Relaxed point defects in CaPr2Pt2 (R-3)

Each is one defect in a periodic cell, named by the atoms that it adds and removes. Nearby atoms may have rearranged, and its site needn't be the most stable one. Unless it was free, the lattice is the bulk crystal's, which may come from another functional.

One interstitial H atom (Ca3HPr6Pt6), relaxed in r2SCAN with the lattice free:
16
Lattice="-4.4734 2.5828 5.6471 -4.4734 -2.5828 -5.6471 0 -5.1654 5.6471" pbc="T T T"
Ca -4.467 -2.638 -5.575
Ca -4.467 -2.638 -2.206
Pr -5.51 -4.648 1.328
Pr -2.204 -2.536 1.328
Pr -5.686 -0.729 1.328
Pt -2.794 -5.762 1.721
Pt -8.009 -2.524 1.721
Pt -2.597 0.373 1.721
H -4.467 -2.638 2.896
Pt -6.336 -5.648 4.07
Pt -0.925 -2.752 4.07
Pt -6.139 0.487 4.07
Pr -3.248 -4.546 4.463
Pr -6.729 -2.739 4.463
Pr -3.424 -0.628 4.463
Ca -4.467 -2.638 7.998
